Relaxed surfaces of LaHf2NbN4 (P21/m)

Miller indices refer to the conventional cell with roughly a = 5.6 Å, b = 3.2 Å, c = 11.3 Å, beta = 99.5°. A slab's termination, or an adsorbate's site, needn't be the most stable one. Unless it was free, the lattice is the bulk crystal's, which may come from another functional.

A (101) slab (12 Hf, 6 La, 24 N and 6 Nb atoms), relaxed in r2SCAN:
48
Lattice="3.2319 0 0 0 13.4325 0 0 0 27.845" pbc="T T F"
N 2.424 13.294 7.804
La 0.808 11.102 7.923
N 2.424 6.01 8.03
Hf 0.808 1.233 8.067
N 2.424 2.917 8.163
N 2.424 8.983 8.246
Hf 0.808 7.513 8.299
Nb 0.808 4.547 8.413
N 0.808 1.28 10.135
Nb 2.424 5.845 10.325
Hf 2.424 2.746 10.391
N 0.808 7.52 10.418
Hf 2.424 9.17 10.437
La 2.424 12.629 10.351
N 0.808 4.298 10.509
N 0.808 10.583 10.552
N 2.424 2.845 12.569
La 0.808 0.735 12.741
Hf 0.808 4.323 12.698
N 2.424 9.11 12.676
N 2.424 5.944 12.762
Hf 0.808 10.673 12.789
Nb 0.808 7.6 12.959
N 2.424 12.11 12.976
N 0.808 4.38 14.869
Nb 2.424 8.89 14.886
La 2.424 2.323 15.104
Hf 2.424 5.818 15.056
N 0.808 10.547 15.083
Hf 2.424 12.167 15.147
N 0.808 7.38 15.169
N 0.808 0.212 15.276
N 2.424 5.908 17.293
N 2.424 12.192 17.336
Hf 0.808 7.321 17.408
N 2.424 8.97 17.427
Hf 0.808 0.312 17.454
La 0.808 3.862 17.494
Nb 0.808 10.645 17.52
N 2.424 1.777 17.71
Nb 2.424 11.943 19.432
Hf 2.424 8.977 19.546
N 0.808 7.507 19.599
N 0.808 0.14 19.682
Hf 2.424 1.825 19.778
N 0.808 10.48 19.815
La 2.424 5.389 19.922
N 0.808 3.196 20.041

A (001) slab (4 Hf, 2 La, 8 N and 2 Nb atoms), relaxed in r2SCAN:
16
Lattice="3.2319 0 0 0 5.598 0 0 0 26.8801" pbc="T T F"
La 0.808 3.385 8.105
N 2.424 2.303 9.651
N 0.808 4.931 9.773
Hf 0.808 1.246 10.723
Hf 2.424 4.091 10.978
N 2.424 0.375 12.041
N 0.808 3.126 12.191
Nb 2.424 2.055 13.433
Nb 0.808 5.282 13.447
N 2.424 4.211 14.689
N 0.808 1.365 14.839
Hf 0.808 3.246 15.902
Hf 2.424 0.493 16.158
N 2.424 2.406 17.107
N 0.808 5.035 17.229
La 2.424 3.953 18.775

A (11-2) slab (16 Hf, 8 La, 32 N and 8 Nb atoms), relaxed in r2SCAN with the first 22 atoms held:
64
Lattice="6.464 0 0 1.7258 12.2046 0 0 0 25.9621" pbc="T T F"
N 2.418 5.536 11.335
N 5.668 5.652 11.297
Nb 3.916 7.146 11.596
Nb 1.042 7.227 11.786
N 2.54 8.838 12.047
N 5.754 8.721 12.085
Hf 4.152 10.312 12.437
Hf 7.385 10.348 12.422
N 5.75 11.723 12.845
N 2.543 11.73 12.858
La 2.419 1.62 12.981
La 5.661 1.633 12.981
N 0.799 3.727 13.104
N 4.056 3.734 13.117
Hf 2.421 5.109 13.54
Hf 5.654 5.145 13.525
N 7.266 6.62 13.915
N 4.052 6.736 13.877
Nb 2.3 8.23 14.176
Nb 5.89 8.312 14.366
N 7.388 9.922 14.628
N 4.138 9.806 14.665
La 5.676 0.75 6.629
N 0.72 1.97 7.743
N 4.157 1.943 7.752
Hf 2.427 3.096 8.364
Hf 5.667 3.318 8.492
N 4.024 4.725 8.802
N 0.867 4.722 8.869
Nb 2.583 6.225 9.379
Nb 5.601 6.227 9.385
N 4.09 7.795 9.367
N 7.355 7.672 9.51
Hf 2.52 9.199 9.938
Hf 5.748 9.109 9.992
La 4.053 0.427 10.073
La 0.794 0.468 10.081
N 4.143 10.62 10.266
N 7.342 10.581 10.288
N 2.43 2.603 10.396
N 5.66 2.654 10.458
Hf 0.835 4.025 10.983
Hf 4.007 3.998 11.003
Hf 2.507 11.432 14.979
Hf 5.799 11.46 14.959
N 2.42 0.599 15.504
N 5.65 0.651 15.566
N 5.663 4.837 15.697
N 2.464 4.877 15.675
La 0.822 2.785 15.881
La 4.027 2.826 15.889
Hf 4.058 6.349 15.97
Hf 7.286 6.259 16.024
N 2.451 7.786 16.452
N 5.716 7.663 16.595
Nb 4.205 9.231 16.577
Nb 7.223 9.233 16.583
N 2.475 10.736 17.093
N 5.782 10.732 17.16
Hf 4.139 12.139 17.47
Hf 5.653 0.157 17.599
N 0.896 1.283 18.219
N 3.923 1.31 18.21
La 2.404 2.503 19.333

A (201) slab (16 Hf, 8 La, 32 N and 8 Nb atoms), relaxed in r2SCAN:
64
Lattice="3.2319 0 0 0 24.2645 0 0 0 26.0089" pbc="T T F"
La 0.808 9.913 7.414
N 2.424 11.714 7.964
N 0.808 24.032 8.091
Hf 2.424 0.967 8.459
Hf 0.808 13.018 8.625
N 0.808 2.596 8.943
N 2.424 14.557 9.033
N 0.808 5.588 9.408
N 2.424 17.576 9.419
Nb 2.424 4.094 9.485
Nb 0.808 16.087 9.571
Hf 2.424 7.039 9.831
Hf 0.808 19.009 9.895
La 0.808 22.546 9.866
N 2.424 20.488 10.055
N 0.808 8.467 10.202
La 2.424 10.458 10.311
N 2.424 0.472 10.503
N 0.808 12.559 10.636
Hf 0.808 1.906 11.041
Hf 2.424 13.939 11.196
N 2.424 3.395 11.489
Nb 0.808 4.964 11.597
N 0.808 15.452 11.599
Nb 2.424 17.028 11.642
N 2.424 6.581 11.972
N 0.808 18.689 11.974
Hf 2.424 20.321 12.267
Hf 0.808 8.129 12.374
N 0.808 21.728 12.577
N 2.424 9.55 12.801
La 2.424 23.752 12.908
La 0.808 11.598 13.1
N 0.808 1.535 13.207
N 2.424 13.622 13.432
Hf 2.424 2.956 13.635
Hf 0.808 15.029 13.741
N 0.808 4.504 14.036
N 2.424 16.661 14.035
Nb 2.424 6.121 14.412
Nb 0.808 18.322 14.367
N 2.424 19.897 14.41
N 0.808 7.691 14.52
Hf 0.808 21.41 14.813
Hf 2.424 9.179 14.968
N 2.424 22.791 15.373
N 0.808 10.614 15.506
La 0.808 0.628 15.698
N 2.424 2.619 15.807
N 0.808 14.862 15.954
La 2.424 12.804 16.143
Hf 2.424 16.341 16.114
Hf 0.808 4.046 16.178
Nb 2.424 19.263 16.438
Nb 0.808 6.991 16.524
N 2.424 5.497 16.601
N 0.808 17.774 16.59
N 0.808 20.793 16.976
N 2.424 8.489 17.066
Hf 2.424 22.332 17.384
Hf 0.808 10.118 17.549
N 2.424 11.318 17.917
N 0.808 23.636 18.045
La 2.424 1.173 18.595

A (11-2) slab (16 Hf, 8 La, 32 N and 8 Nb atoms), relaxed in r2SCAN with the first 24 atoms held:
64
Lattice="6.464 0 0 1.7258 12.2046 0 0 0 25.8385" pbc="T T F"
Hf 0.805 4.061 10.944
Hf 4.037 4.025 10.959
N 2.418 5.536 11.335
N 5.668 5.652 11.297
Nb 3.916 7.146 11.596
Nb 1.042 7.227 11.786
N 2.54 8.838 12.047
N 5.754 8.721 12.085
Hf 4.152 10.312 12.437
Hf 7.385 10.348 12.422
N 5.75 11.723 12.845
N 2.543 11.73 12.858
La 2.419 1.62 12.981
La 5.661 1.633 12.981
N 0.799 3.727 13.104
N 4.056 3.734 13.117
Hf 2.421 5.109 13.54
Hf 5.654 5.145 13.525
N 7.266 6.62 13.915
N 4.052 6.736 13.877
Nb 2.3 8.23 14.176
Nb 5.89 8.312 14.366
N 7.388 9.922 14.628
N 4.138 9.806 14.665
La 7.388 12.122 7.343
La 4.146 12.173 7.273
N 4.04 1.743 7.842
N 0.819 1.759 7.849
Hf 2.421 3.087 8.441
Hf 5.663 3.083 8.438
N 0.813 4.664 8.837
N 4.072 4.669 8.776
Nb 2.606 6.239 9.373
Nb 5.564 6.195 9.354
N 4.118 7.8 9.378
N 7.347 7.658 9.542
Hf 2.538 9.233 9.863
Hf 5.753 9.153 9.934
La 0.809 0.482 10.242
La 4.036 0.453 10.233
N 7.358 10.627 10.246
N 4.15 10.622 10.291
N 2.426 2.648 10.457
N 5.658 2.657 10.457
Hf 2.527 11.443 14.983
Hf 5.794 11.459 14.965
N 2.427 0.633 15.466
N 5.661 0.643 15.474
N 5.662 4.86 15.738
N 2.456 4.861 15.764
La 0.815 2.788 15.969
La 4.05 2.81 15.971
Hf 7.279 6.297 15.999
Hf 4.056 6.354 15.959
N 2.478 7.769 16.493
N 5.697 7.716 16.615
Nb 7.32 9.21 16.563
Nb 4.178 9.282 16.59
N 2.551 10.704 17.092
N 5.709 10.691 17.118
Hf 2.431 0.196 17.531
Hf 5.669 0.196 17.538
N 0.807 1.389 17.859
N 4.049 1.385 17.855
